Relaxed structures: amorphous SiO2/HfO2 with an oxide layer of 75% Rb and 25% Sn

Each slab has the added oxide between SiO2 below and HfO2 above. Learned potentials melted, quenched and relaxed it. DFT then relaxed only its middle, for up to 12 steps.

A slab (Hf24O103Rb6Si24Sn2), relaxed in r2SCAN:
159
Lattice="10.5 0 0 0 10.5 0 0 0 29" pbc="T T F"
O 4.008 6.889 5.097
O 0.987 2.714 5.235
O 1.86 5.415 5.224
O 1.375 8.033 5.281
O 0.278 0.039 5.428
O 5.607 4.732 5.468
O 6.736 7.254 5.482
O 9.162 8.438 5.635
Si 2.464 6.873 5.694
O 5.872 1.86 5.818
Si 5.41 6.345 5.792
Si 0.933 4.253 5.857
Si 0.179 8.973 5.934
O 9.908 4.815 5.962
Si 1.073 1.298 6.087
O 6.916 9.828 6.081
O 2.594 0.757 6.308
Si 6.163 3.413 6.285
O 7.766 3.491 6.303
Si 7.649 8.38 6.273
Si 6.219 0.589 6.815
Si 8.824 4.387 7.103
O 2.664 7.051 7.314
O 1.383 4.031 7.386
O 5.21 6.527 7.39
O 4.829 0.07 7.511
O 0.377 8.959 7.533
O 0.527 1.597 7.617
Si 3.307 0.58 7.763
O 5.564 3.476 7.785
O 8.032 5.595 7.783
O 7.292 1.156 7.928
O 7.77 8.082 7.883
Si 3.836 6.4 8.241
O 9.531 3.603 8.343
O 3.392 2.081 8.386
Si 0.557 3.048 8.365
O 3.46 4.846 8.364
Si 4.21 3.451 8.649
O 2.446 10.055 8.725
Si 8.003 6.807 8.784
Si 1.109 9.128 8.976
O 9.544 6.775 9.17
Si 7.878 1.133 9.475
O 4.232 7.149 9.632
O 1.277 7.701 9.838
O 1.071 3.12 9.874
O 9.257 1.802 9.994
O 6.92 6.693 9.978
O 0.259 10.024 10.033
O 8.107 10.068 10.018
O 6.697 1.947 10.261
O 4.454 3.578 10.252
Si 10.435 6.908 10.48
Si 5.5 7.121 10.674
Si 9.43 9.679 10.912
Sn 10.062 3.281 11.207
O 10.423 5.495 11.269
O 9.606 8.079 11.313
O 5.717 8.549 11.399
Rb 2.812 0.893 11.649
Si 4.589 4.279 11.706
O 5.156 5.846 11.677
Si 6.848 2.256 11.851
O 8.257 3.046 12.188
O 5.718 3.326 12.423
O 9.391 10.409 12.35
O 6.42 0.78 12.459
O 3.195 4.314 12.504
O 0.858 2.864 12.612
Si 5.934 9.666 12.679
Rb 8.168 6.276 13.134
O 7.299 9.089 13.387
O 4.565 9.645 13.441
Si 2.091 3.485 13.533
Rb 2.686 7.132 13.723
Si 8.74 9.822 13.754
O 2.894 2.319 14.226
O 1.497 4.729 14.414
O 9.65 8.642 14.355
O 8.573 0.54 14.781
Rb 5.829 2.183 15.297
Rb 3.359 10.432 15.661
O 10.092 3.068 15.808
O 9.122 6.209 15.752
Sn 0.159 4.967 15.893
Hf 9.749 1.194 16.32
O 1.133 6.761 16.284
Hf 9.959 8.121 16.301
O 0.501 10.059 16.386
Rb 6.755 6.282 17.283
O 8.4 8.658 17.462
O 8.3 1.036 17.631
O 5.498 1.017 17.838
O 5.566 8.552 17.949
O 2.76 1.4 17.995
O 0.314 4.774 17.961
O 2.931 4.787 18.025
O 2.775 8.385 17.987
O 0.289 1.507 18.131
O 0.314 8.245 18.226
Hf 6.813 10.072 18.292
Hf 1.718 6.615 18.39
Hf 1.598 10.103 18.447
Hf 1.737 3.094 18.536
O 8.401 3.204 19.402
O 8.437 6.519 19.36
Hf 4.351 1.37 19.479
Hf 4.3 8.336 19.492
Hf 9.306 1.445 19.551
Hf 9.474 4.842 19.625
Hf 9.327 8.3 19.573
Hf 4.295 4.837 19.692
O 3.1 6.627 19.813
O 3.145 10.121 19.751
O 8.276 10.073 19.763
O 5.51 3.169 19.943
O 3.044 3.059 19.956
O 0.427 6.495 20.026
O 5.548 6.462 19.958
O 0.339 10.119 19.992
O 5.653 10.125 20.03
O 0.374 3.133 20.058
O 4.444 1.334 21.679
O 9.695 1.337 21.668
O 4.444 4.833 21.679
O 9.698 4.839 21.665
O 4.441 8.341 21.68
O 9.695 8.348 21.665
O 1.726 1.338 21.87
O 6.973 1.335 21.873
O 1.727 4.835 21.867
O 6.973 4.838 21.865
O 1.724 8.34 21.872
O 6.97 8.338 21.866
Hf 0.612 3.086 22.15
Hf 0.614 6.587 22.148
Hf 5.859 3.086 22.159
Hf 5.858 6.587 22.16
Hf 0.61 10.09 22.152
Hf 5.856 10.087 22.162
Hf 8.449 4.838 23.25
Hf 3.196 1.335 23.265
Hf 8.45 1.336 23.255
Hf 3.195 4.833 23.263
Hf 3.194 8.337 23.266
Hf 8.447 8.338 23.251
O 4.493 3.083 23.635
O 9.743 3.089 23.621
O 4.493 6.585 23.635
O 9.745 6.59 23.618
O 4.492 10.086 23.64
O 9.744 10.09 23.628
O 2.048 3.087 23.686
O 7.303 3.091 23.681
O 2.051 6.584 23.681
O 7.304 6.589 23.679
O 2.049 10.088 23.686
O 7.302 10.085 23.684

A slab (Hf24O103Rb6Si24Sn2), relaxed in r2SCAN:
159
Lattice="10.5 0 0 0 10.5 0 0 0 30" pbc="T T F"
O 7.545 0.778 5.454
O 10.329 0.141 5.57
O 1.851 8.677 5.682
O 4.796 1.503 5.798
O 2.276 0.732 5.948
O 2.401 5.958 5.9
O 6.737 3.185 5.966
Si 8.825 0.057 6.182
Si 6.364 1.635 6.211
O 4.416 7.71 6.183
O 8.548 8.969 6.177
Si 2.773 7.508 6.335
Si 1.202 10.078 6.275
O 6.147 5.694 6.378
O 2.776 3.269 6.458
Si 3.366 1.736 6.565
O 0.393 4.509 6.914
Si 2.027 4.667 6.868
Si 6.69 4.343 7.078
O 9.346 6.672 7.118
Si 5.548 6.995 7.139
Si 8.456 7.984 7.443
O 8.212 4.478 7.621
O 8.913 0.657 7.714
Si 9.656 5.201 7.729
O 6.854 7.806 7.651
O 6.475 1.238 7.793
O 2.497 7.604 7.935
O 0.888 9.844 7.866
O 3.584 1.217 8.08
O 5.593 3.934 8.221
O 2.55 5.073 8.356
O 4.798 6.534 8.5
O 9.142 8.653 8.748
Si 7.773 1.135 8.777
Si 3.217 6.475 8.846
Si 0.05 9.358 9.168
O 10.115 5.268 9.277
O 8.213 2.548 9.456
Si 3.992 1.016 9.588
Si 5.258 3.643 9.785
O 7.492 0.18 10.05
O 5.194 2.034 10.014
O 0.894 8.252 10.009
O 4.564 10.075 10.02
O 10.275 0.041 10.249
O 2.592 1.237 10.383
O 3.85 4.072 10.396
O 3.055 6.638 10.431
O 6.532 4.274 10.61
Si 7.815 3.295 10.847
Si 10.399 4.907 10.813
O 1.213 4.004 10.982
O 9.073 4.138 11.406
Si 0.807 7.714 11.537
Si 7.391 0.564 11.634
Si 2.735 4.03 11.592
O 0.016 6.296 11.63
O 4.65 8.083 11.632
Si 4.705 9.664 11.596
O 7.29 2.166 11.882
Si 10.239 10.347 11.872
Si 2.487 1.139 11.998
Si 3.499 6.896 12.183
O 6.167 10.173 12.204
O 10.314 8.784 12.282
O 3.581 0.016 12.441
O 8.774 0.237 12.419
O 0.975 0.723 12.461
O 2.818 2.649 12.495
O 3.005 5.294 12.497
O 2.114 7.773 12.455
Rb 7.088 7.049 12.713
O 4.337 6.889 13.638
Rb 0.735 2.506 14.955
Rb 0.717 7.814 15.097
O 0.471 5.178 15.604
Hf 4.539 6.487 15.572
O 4.891 4.598 15.706
Rb 8.24 4.444 15.85
Rb 6.262 10.419 15.777
O 0.912 10.399 15.896
O 3.966 1.341 16.244
O 6.091 7.385 16.304
O 3.573 8.838 16.34
O 9.027 1.57 16.774
Hf 2.701 0.014 16.919
O 6.567 2.637 16.91
O 8.804 8.736 16.866
O 3.12 6.451 16.976
Hf 4.62 3.104 17.056
O 2.474 3.3 17.133
Sn 1.657 5.051 17.102
Sn 9.911 10.383 17.291
O 8.094 5.875 18.028
Hf 7.416 7.706 17.968
Hf 4.104 8.061 18.243
Hf 7.721 1.973 18.398
O 1.099 10.471 18.45
O 5.887 9.028 18.681
O 3.604 10.079 18.663
O 0.966 5.645 18.798
O 8.637 0.099 18.906
O 4.636 3.799 18.906
O 5.251 6.568 18.956
O 5.922 1.443 19.165
O 8.586 3.478 19.294
O 2.735 7.988 19.706
O 8.239 7.686 19.821
Hf 8.584 5.392 19.926
Hf 5.263 10.437 20.118
Hf 5.014 5.111 20.248
Rb 1.015 2.849 20.294
Hf 1.723 9.776 20.307
O 0.304 8.256 20.43
Hf 1.443 6.561 20.485
Hf 8.886 9.433 20.6
O 6.899 5.352 20.927
O 10.499 0.207 20.989
O 3.389 0.254 21.016
O 10.288 5.537 21.013
O 3.228 5.596 20.965
O 7.051 10.332 21.018
O 5.159 4.123 22.648
O 8.662 4.125 22.646
O 1.651 9.375 22.643
O 5.16 9.373 22.643
O 8.67 9.375 22.643
O 1.658 4.124 22.65
O 1.658 1.402 22.837
O 5.159 1.399 22.839
O 8.661 1.402 22.834
O 1.657 6.649 22.839
O 5.158 6.648 22.84
O 8.659 6.651 22.835
Hf 3.406 0.288 23.126
Hf 6.912 0.286 23.124
Hf 10.409 0.283 23.128
Hf 3.406 5.534 23.133
Hf 6.909 5.535 23.13
Hf 10.407 5.532 23.13
Hf 1.658 2.868 24.232
Hf 5.16 2.87 24.229
Hf 8.661 2.869 24.228
Hf 1.656 8.122 24.227
Hf 5.159 8.121 24.226
Hf 8.661 8.121 24.226
O 3.409 4.163 24.605
O 6.911 4.163 24.601
O 10.405 4.161 24.604
O 3.405 9.414 24.594
O 6.911 9.413 24.594
O 10.409 9.412 24.606
O 3.408 1.722 24.654
O 6.91 1.721 24.652
O 10.409 1.718 24.655
O 3.407 6.974 24.655
O 6.909 6.973 24.653
O 10.406 6.969 24.655

A slab (Hf24O103Rb6Si24Sn2), relaxed in r2SCAN:
159
Lattice="10.5 0 0 0 10.5 0 0 0 29" pbc="T T F"
O 3.939 5.173 5.183
O 6.318 6.711 5.16
O 8.316 8.392 5.339
O 1.421 1.264 5.414
O 9.181 1.003 5.48
O 1.202 4.577 5.479
O 3.978 0.631 5.615
O 5.67 9.144 5.647
O 0.269 9.429 5.615
O 8.992 4.563 5.677
O 10.44 6.802 5.686
O 6.534 1.057 5.839
Si 5.37 5.598 5.852
Si 6.825 8.054 5.922
Si 0.126 0.5 5.998
O 6.305 4.277 6.008
Si 9.786 8.22 6.045
Si 2.709 4.539 6.071
Si 10.389 5.257 6.159
Si 5.329 0.082 6.289
Si 2.78 1.459 6.283
O 3.137 3.019 6.368
Si 7.97 1.132 6.562
Si 7.769 4.099 6.667
O 8.038 2.604 7.197
O 4.993 6.322 7.253
O 2.613 5.385 7.455
O 0.086 0.824 7.61
O 7.034 8.044 7.55
O 9.595 8.329 7.661
O 8.042 10.459 7.674
O 2.591 0.856 7.784
O 10.423 5.112 7.794
O 5.168 0.045 7.912
O 7.86 4.992 8.016
Si 8.206 8.943 8.239
Si 3.793 6.082 8.296
Rb 5.055 2.713 8.437
Si 1.27 0.757 8.711
Si 9.235 4.966 8.886
O 3.132 7.402 9
O 1.587 9.678 9.215
Si 5.574 10 9.408
O 4.427 5.182 9.483
O 6.756 8.996 9.527
O 9.079 9.225 9.714
O 1.306 1.817 9.882
O 9.127 3.656 9.876
O 9.166 6.24 9.876
Si 2.703 8.738 9.899
O 4.142 9.549 10.098
O 6.111 0.884 10.169
O 6.481 3.919 10.386
Si 5.534 5.22 10.685
O 6.567 6.465 10.748
Si 7.953 3.629 11.042
Rb 1.405 4.273 11.115
Si 8.154 6.419 11.151
Si 9.008 9.249 11.294
O 2.143 8.332 11.38
Si 6.8 0.896 11.668
Sn 3.572 1.18 11.756
O 7.781 2.238 11.805
O 8.614 7.734 11.928
O 10.425 9.694 11.909
O 8.305 4.961 11.962
O 4.694 5.07 12.007
O 7.83 10.187 11.955
Si 1.367 9.26 12.559
O 5.524 0.871 12.653
O 2.362 0.034 12.829
O 3.346 2.895 12.769
Si 4.031 4.265 13.281
O 2.784 5.226 13.696
O 1.066 8.59 13.974
O 5.228 4.09 14.344
Rb 7.181 8.456 14.482
Rb 9.885 4.375 15.118
Rb 6.131 1.54 15.333
Si 2.57 5.366 15.342
O 1.38 6.373 15.708
O 2.544 3.822 15.849
O 9.222 6.949 15.754
Hf 0.163 8.219 15.818
O 9.324 9.855 15.827
O 3.897 6.17 15.889
Sn 5.711 5.033 16.051
Rb 3.106 10.358 16.084
O 6.793 6.584 16.343
O 7.231 3.726 16.437
O 1.636 8.456 17.326
O 4.419 1.823 17.533
O 1.738 1.632 17.595
O 9.631 1.634 17.645
O 4.39 8.304 17.595
O 4.673 4.574 17.658
Hf 8.354 6.829 17.719
Hf 8.652 10.251 17.691
O 9.358 4.948 17.819
Hf 2.908 6.965 17.815
O 9.73 8.384 17.789
Hf 2.904 3.226 17.901
O 1.981 5.099 17.95
O 7.145 1.161 18.006
O 7.227 8.825 18.029
Hf 8.28 3.1 18.075
O 6.804 6.46 19.052
Hf 5.575 8.353 19.112
Hf 0.518 1.502 19.227
Hf 5.486 1.58 19.151
Hf 0.395 5.076 19.286
Hf 0.54 8.587 19.323
O 6.774 3.348 19.359
Hf 5.552 4.964 19.394
O 1.521 3.271 19.505
O 1.61 6.911 19.473
O 1.575 10.284 19.502
O 4.26 6.683 19.633
O 4.867 10.216 19.636
O 9.509 10.268 19.605
O 4.195 3.223 19.746
O 9.531 3.23 19.748
O 9.537 6.732 19.709
O 0.191 1.482 21.381
O 5.442 1.483 21.383
O 0.192 4.991 21.378
O 5.442 4.988 21.382
O 0.193 8.489 21.38
O 5.442 8.489 21.382
O 2.914 1.492 21.576
O 8.164 1.493 21.576
O 2.915 4.991 21.577
O 8.163 4.992 21.575
O 2.914 8.491 21.575
O 8.166 8.49 21.576
Hf 4.029 3.242 21.869
Hf 9.277 3.243 21.865
Hf 4.029 6.743 21.866
Hf 9.28 6.741 21.863
Hf 4.03 10.241 21.865
Hf 9.28 10.242 21.863
Hf 1.444 1.488 22.965
Hf 6.694 1.489 22.967
Hf 1.443 4.99 22.965
Hf 6.694 4.99 22.967
Hf 1.444 8.49 22.965
Hf 6.696 8.49 22.966
O 0.151 3.243 23.334
O 5.401 3.24 23.34
O 0.15 6.743 23.337
O 5.401 6.744 23.338
O 0.15 10.241 23.337
O 5.402 10.242 23.338
O 2.592 3.24 23.392
O 7.842 3.242 23.392
O 2.592 6.74 23.39
O 7.843 6.739 23.391
O 2.591 10.241 23.389
O 7.842 10.24 23.389

A slab (Hf24O103Rb6Si24Sn2), relaxed in r2SCAN:
159
Lattice="10.5 0 0 0 10.5 0 0 0 30" pbc="T T F"
O 1.486 5.811 5.47
O 2.027 2.975 5.726
O 1.448 0.438 5.763
O 0.643 8.482 5.826
O 9.312 0.175 6.144
O 3.98 1.221 6.141
O 10.128 4.132 6.223
Si 1.259 4.335 6.183
O 6.756 0.891 6.307
Si 1.515 7.2 6.379
O 5.111 9.277 6.387
Si 0.287 9.986 6.386
Si 2.407 1.551 6.459
O 3.102 7.544 6.593
Si 5.26 0.381 6.712
Si 8.188 0.898 7.119
Si 4.492 8.036 7.271
O 8.543 2.497 7.445
O 7.865 5.227 7.399
Si 9.067 4.085 7.478
O 5.612 6.841 7.466
O 1.867 4.511 7.686
O 0.76 6.857 7.785
O 0.387 9.993 8.009
O 2.063 1.444 8.09
O 5.217 0.581 8.312
Si 6.961 6.324 8.265
O 8.077 10.421 8.464
Si 0.943 5.465 8.606
O 10.018 4.666 8.729
O 7.754 7.709 8.698
O 4.125 8.691 8.727
Si 0.948 0.635 9.01
Rb 4.2 3.465 9.31
Si 7.74 9.152 9.434
Si 4.861 9.972 9.421
O 10.367 1.717 9.519
O 6.63 5.435 9.56
O 1.643 5.848 9.961
O 6.251 9.391 10.021
O 1.446 10.193 10.245
O 8.403 3.413 10.295
O 4.154 0.29 10.616
O 8.802 9.018 10.631
Si 9.755 2.627 10.759
Si 7.17 4.422 10.8
O 0.494 3.531 11.287
O 5.868 3.753 11.324
Si 1.49 6.256 11.519
O 2.826 2.365 11.552
O 2.023 7.817 11.614
Si 1.506 9.392 11.672
O 7.915 5.463 11.818
Si 3.563 0.968 11.997
O 9.374 1.631 11.952
O 10.482 6.207 12.046
O 2.357 5.061 12.217
Si 8.996 9.038 12.246
Si 1.782 3.449 12.331
O 0.089 9.348 12.451
O 2.53 10.305 12.547
Si 9.032 6.086 12.78
O 8.049 10.154 12.886
O 8.618 7.652 12.995
O 4.613 1.219 13.176
Si 8.469 1.211 13.222
O 7.106 2.103 13.282
Rb 4.965 5.426 13.309
O 1.596 3.052 13.809
O 9.145 5.248 14.142
Si 5.755 1.824 14.189
O 9.274 1.211 14.603
O 5.219 3.096 15.035
O 6.267 0.695 15.247
Rb 1.603 0.739 15.278
O 6.809 5.55 15.423
Si 8.319 4.965 15.586
O 8.134 3.366 15.959
Rb 0.544 7.934 15.985
Rb 5.835 8.304 15.996
Hf 7.951 1.1 16.193
Rb 0.817 4.023 16.152
O 3.11 9.384 16.519
Hf 5.703 4.312 16.647
O 9.141 5.832 16.662
O 8.502 9.805 16.683
O 4.291 5.634 16.777
O 7.221 1.479 18.064
O 7.163 4.518 18.224
O 2.016 1.028 18.264
O 2.112 7.562 18.304
O 4.858 3.639 18.38
O 7.438 7.732 18.425
Hf 3.315 9.514 18.369
O 4.569 0.746 18.534
O 2.293 4.224 18.474
O 9.966 7.769 18.485
O 4.667 7.866 18.54
O 9.746 0.859 18.55
O 9.839 4.149 18.614
Hf 3.393 6.09 18.639
Hf 8.632 6.054 18.731
Hf 8.744 9.389 18.659
Sn 3.321 2.424 18.934
Sn 8.636 2.593 19.007
O 1.888 9.534 19.933
O 7.196 9.727 19.9
Hf 0.758 0.765 19.976
Hf 5.935 0.809 20.011
Hf 6.029 4.301 20.038
Hf 0.85 7.738 19.992
Hf 6.048 7.856 19.983
Hf 0.855 4.287 20.066
O 4.646 5.918 20.297
O 1.958 6.006 20.254
O 7.192 6.011 20.256
O 1.896 2.501 20.38
O 7.172 2.602 20.368
O 9.92 6.025 20.408
O 9.916 9.51 20.435
O 4.635 2.517 20.539
O 9.934 2.503 20.546
O 4.769 9.55 20.519
O 0.57 0.779 22.129
O 5.824 0.77 22.141
O 0.572 4.277 22.133
O 5.828 4.272 22.139
O 0.575 7.773 22.133
O 5.828 7.764 22.144
O 3.297 0.765 22.325
O 8.543 0.78 22.333
O 3.297 4.264 22.327
O 8.545 4.282 22.338
O 3.301 7.763 22.332
O 8.546 7.776 22.336
Hf 4.413 2.516 22.618
Hf 9.659 2.529 22.617
Hf 4.415 6.013 22.622
Hf 9.661 6.028 22.622
Hf 4.414 9.516 22.623
Hf 9.658 9.529 22.616
Hf 1.823 0.767 23.713
Hf 7.075 0.775 23.726
Hf 1.825 4.265 23.716
Hf 7.074 4.275 23.728
Hf 1.826 7.765 23.717
Hf 7.076 7.772 23.731
O 0.531 2.525 24.089
O 2.973 2.513 24.14
O 5.781 2.524 24.095
O 8.223 2.526 24.148
O 0.529 6.023 24.095
O 2.97 6.012 24.141
O 5.778 6.016 24.104
O 0.528 9.528 24.087
O 2.968 9.515 24.14
O 5.777 9.522 24.102
O 8.22 9.526 24.145
O 8.223 6.028 24.154

A slab (Hf24O103Rb6Si24Sn2), relaxed in r2SCAN:
159
Lattice="10.5 0 0 0 10.5 0 0 0 30" pbc="T T F"
O 1.109 0.936 5.548
O 3.78 10.468 5.469
O 6.567 9.819 5.728
O 9.047 0.356 5.758
O 8.426 7.992 5.886
Si 2.573 0.771 6.229
Si 8.095 9.594 6.26
Si 10.237 1.318 6.383
O 10.096 2.97 6.393
O 6.473 6.124 6.385
Si 5.128 10.182 6.393
O 3.135 2.263 6.567
O 8.878 5.301 6.632
Si 7.968 6.648 6.742
O 5.051 3.951 6.912
O 5.435 1.147 7.075
O 4.681 8.892 7.278
Si 4.541 2.48 7.363
Si 9.962 4.317 7.355
Si 5.628 5.337 7.535
O 0.673 5.413 7.635
O 2.347 10.496 7.664
O 10.433 0.871 7.937
O 8.275 9.634 7.873
O 4.578 6.407 8.143
O 2.32 7.533 8.053
O 7.896 7.128 8.311
Si 3.906 7.888 8.292
Si 0.96 6.769 8.528
O 10.276 7.886 8.516
O 6.603 4.826 8.734
Si 1.273 0.52 8.768
O 9.624 3.639 8.802
Si 8.754 8.41 8.825
O 4.354 2.448 8.97
O 1.77 1.972 9.297
Si 3.011 2.868 9.784
O 2.622 4.434 9.766
O 4.26 8.255 9.839
O 1.006 6.385 10.078
O 1.239 10.036 10.052
Si 9.464 3.731 10.401
Si 6.697 4.956 10.351
O 8.611 8.781 10.357
O 6.117 6.411 10.742
O 8.279 4.792 10.767
O 9.094 2.238 10.919
Si 1.605 5.126 10.853
Si 5.247 7.749 11.053
O 5.925 3.752 11.156
O 0.34 4.145 11.172
O 3.153 2.64 11.36
O 6.23 8.98 11.407
Si 1.793 9.742 11.553
Si 7.84 9.012 11.787
O 3.204 0.039 11.875
O 1.937 8.197 11.854
O 8.186 0.082 12.192
O 2.313 5.642 12.203
Si 8.614 1.606 12.326
O 4.346 7.402 12.353
Si 3.445 1.54 12.453
O 0.74 10.352 12.64
Si 5.951 3.173 12.707
Si 2.778 7.124 12.778
O 8.197 8.033 12.944
O 4.945 1.82 12.951
O 7.43 2.488 12.958
O 9.854 1.834 13.425
O 2.277 1.76 13.618
Si 0.765 1.038 13.726
O 5.709 4.246 13.803
Rb 8.177 5.542 14
O 2.626 7.303 14.327
Rb 4.821 9.364 14.664
Rb 9.531 8.923 15.07
O 0.688 0.681 15.29
Rb 4.846 5.966 15.5
O 0.708 3.233 15.557
Rb 0.691 5.899 15.798
Rb 5.975 2.289 15.934
Sn 9.636 2.135 16.029
Sn 2.323 2.184 16.037
O 3.453 0.617 16.354
O 8.447 0.639 16.359
O 8.508 3.738 16.383
O 3.382 3.803 16.437
O 8.152 7.027 16.496
O 2 2.12 18.08
O 9.898 2.139 18.134
O 1.967 5.785 18.219
O 2.017 9.069 18.218
O 4.509 9.071 18.242
O 9.797 9.177 18.182
O 7.232 9.268 18.16
O 4.492 5.738 18.268
Hf 8.497 7.561 18.258
O 7.344 2.124 18.376
O 4.519 2.177 18.386
Hf 8.597 3.829 18.424
O 9.59 5.648 18.365
Hf 3.279 0.309 18.459
Hf 8.418 0.357 18.498
Hf 3.258 3.969 18.49
Hf 3.136 7.44 18.73
O 6.974 4.226 19.53
O 6.946 7.242 19.595
Hf 5.897 9.158 19.723
Hf 0.679 2.128 19.767
Hf 5.891 2.143 19.791
Hf 0.555 5.689 19.78
Hf 0.593 9.162 19.758
O 1.796 0.413 19.931
O 1.746 3.897 19.895
Hf 5.714 5.701 19.861
O 7.001 0.368 20.058
O 4.508 0.356 20.183
O 9.747 0.43 20.176
O 9.731 3.799 20.202
O 1.758 7.415 20.155
O 9.757 7.45 20.213
O 4.49 3.938 20.253
O 4.462 7.449 20.294
O 0.388 2.157 21.899
O 5.641 2.157 21.905
O 0.391 5.653 21.897
O 5.64 5.659 21.906
O 0.39 9.154 21.899
O 5.643 9.154 21.904
O 3.115 2.16 22.101
O 8.361 2.158 22.093
O 3.114 5.66 22.1
O 8.363 5.661 22.092
O 3.113 9.161 22.101
O 8.365 9.158 22.093
Hf 4.229 0.41 22.392
Hf 9.478 0.41 22.381
Hf 4.229 3.911 22.39
Hf 9.478 3.909 22.379
Hf 4.227 7.412 22.391
Hf 9.479 7.409 22.38
Hf 1.642 2.158 23.485
Hf 6.895 2.156 23.487
Hf 1.641 5.657 23.486
Hf 6.896 5.659 23.487
Hf 1.64 9.158 23.487
Hf 6.897 9.155 23.487
O 0.349 0.408 23.854
O 2.789 0.409 23.916
O 5.603 0.408 23.862
O 8.044 0.407 23.909
O 0.348 3.909 23.853
O 2.79 3.909 23.913
O 5.602 3.911 23.862
O 8.042 3.909 23.905
O 0.348 7.409 23.854
O 2.787 7.409 23.914
O 5.601 7.413 23.861
O 8.044 7.407 23.91

A slab (Hf24O103Rb6Si24Sn2), relaxed in r2SCAN:
159
Lattice="10.5 0 0 0 10.5 0 0 0 29" pbc="T T F"
O 0.8 4.905 5.072
O 2.121 7.28 5.056
O 0.813 2.128 5.418
O 10.127 7.461 5.427
O 3.674 9.359 5.361
O 4.831 1.484 5.466
O 3.021 3.514 5.533
Si 0.868 6.426 5.64
O 6.137 9.443 5.697
Si 1.425 3.586 5.821
O 0.05 10.174 5.83
Si 4.831 10.38 5.94
Si 3.241 7.932 6.028
Si 4.372 2.923 6.221
O 5.405 4.219 6.206
O 4.287 6.705 6.213
O 6.742 6.724 6.449
Si 9.913 8.779 6.381
Si 0.687 0.964 6.567
O 8.355 8.876 6.611
Si 6.857 8.357 6.693
Si 5.452 5.758 6.819
O 2.126 0.716 7.31
O 1.055 6.288 7.258
O 1.073 3.748 7.396
O 2.691 8.242 7.545
O 4.603 10.493 7.532
O 10.264 1.556 7.791
O 4.023 2.496 7.764
O 0.096 8.623 7.843
Si 1.317 7.613 8.148
Si 3.498 0.993 8.162
O 6.269 8.581 8.178
O 5.309 5.519 8.426
Si 0.381 2.865 8.55
O 9.611 3.459 9.382
Si 7.285 8.414 9.501
O 1.623 2.705 9.553
Rb 4.12 8.558 9.625
O 3.567 0.702 9.745
O 7.693 6.853 9.674
O 1.578 7.493 9.723
O 8.574 9.344 9.704
Si 4.851 4.936 9.922
O 3.789 3.764 10.174
O 6.333 4.794 10.593
O 4.175 6.219 10.737
O 6.319 8.792 10.758
Si 2.146 3.342 10.998
Si 9.47 3.574 11.011
Si 7.5 5.852 10.964
O 10.069 0.514 11.248
Si 1.428 8.275 11.171
O 2.14 9.726 11.229
Si 9.359 9.655 11.158
Si 3.119 0.549 11.322
O 8.88 5.096 11.29
O 10.377 8.355 11.452
O 0.455 3.47 11.617
O 2.544 1.961 11.815
O 8.374 2.635 11.765
O 2.425 4.671 12.004
Si 3.258 6.037 12.066
O 2.245 7.316 12.21
Si 6.903 8.457 12.236
O 7.128 6.829 12.25
O 4.242 0.11 12.383
O 8.29 9.254 12.373
O 6.576 1.04 12.981
Si 7.354 2.467 13.027
O 6.291 3.704 13.015
O 4.172 6.039 13.401
O 5.912 8.964 13.382
Si 5.395 0.073 13.594
Rb 0.391 1.437 13.608
Sn 4.861 4.365 14.146
Rb 0.267 5.325 14.077
O 8.226 2.555 14.407
O 3.696 2.862 14.436
O 5 0.183 15.11
Rb 7.698 7.677 15.31
Rb 3.442 8.194 15.25
O 5.91 4.813 15.728
O 2.207 4.84 15.939
O 8.855 5.005 15.94
Sn 7.516 3.562 16.021
Hf 2.856 2.97 16.217
O 1.49 1.547 16.346
Rb 9.214 0.421 16.594
O 6.947 1.916 17.046
O 3.899 1.618 17.486
O 0.351 6.75 17.525
O 0.733 9.481 17.513
O 7.078 9.487 17.468
O 3.906 6.723 17.609
O 3.873 9.554 17.617
O 3.873 4.134 17.697
O 7.312 6.747 17.684
Hf 5.611 0.311 17.754
O 0.368 4.207 17.78
Hf 2.205 0.251 17.89
O 7.345 4.279 17.921
Hf 2.053 5.597 17.932
Hf 9.181 5.584 17.981
Hf 5.606 5.654 18.11
O 9.171 1.883 18.925
Hf 0.32 8.302 19.12
Hf 7.416 8.337 19.145
O 1.999 1.841 19.174
Hf 3.864 8.198 19.207
O 5.687 1.734 19.322
Hf 7.438 2.792 19.257
Hf 3.918 2.884 19.265
Hf 0.297 2.972 19.293
O 2.092 7.145 19.341
O 9.135 7.09 19.341
O 5.601 7.093 19.499
O 9.105 9.536 19.648
O 5.596 9.649 19.588
O 5.521 4.325 19.677
O 9.12 4.349 19.7
O 2.177 4.374 19.651
O 2.181 9.668 19.676
O 0.366 3.209 21.313
O 3.867 3.212 21.309
O 7.364 3.214 21.311
O 0.365 8.458 21.324
O 3.866 8.46 21.325
O 7.365 8.462 21.325
O 0.367 0.481 21.517
O 3.867 0.486 21.513
O 7.369 0.487 21.515
O 0.369 5.737 21.511
O 3.866 5.739 21.51
O 7.372 5.739 21.515
Hf 2.117 4.624 21.795
Hf 5.617 4.626 21.795
Hf 9.119 4.624 21.799
Hf 2.118 9.872 21.809
Hf 5.617 9.874 21.809
Hf 9.116 9.872 21.811
Hf 0.368 1.958 22.897
Hf 3.868 1.963 22.895
Hf 7.368 1.962 22.896
Hf 0.369 7.205 22.904
Hf 3.868 7.205 22.904
Hf 7.369 7.207 22.906
O 2.118 0.814 23.327
O 5.618 0.815 23.325
O 9.118 0.813 23.33
O 2.12 3.253 23.266
O 5.614 3.254 23.266
O 9.113 3.251 23.268
O 2.117 6.058 23.326
O 5.617 6.059 23.324
O 9.123 6.058 23.329
O 2.118 8.5 23.28
O 5.616 8.5 23.28
O 9.113 8.498 23.282
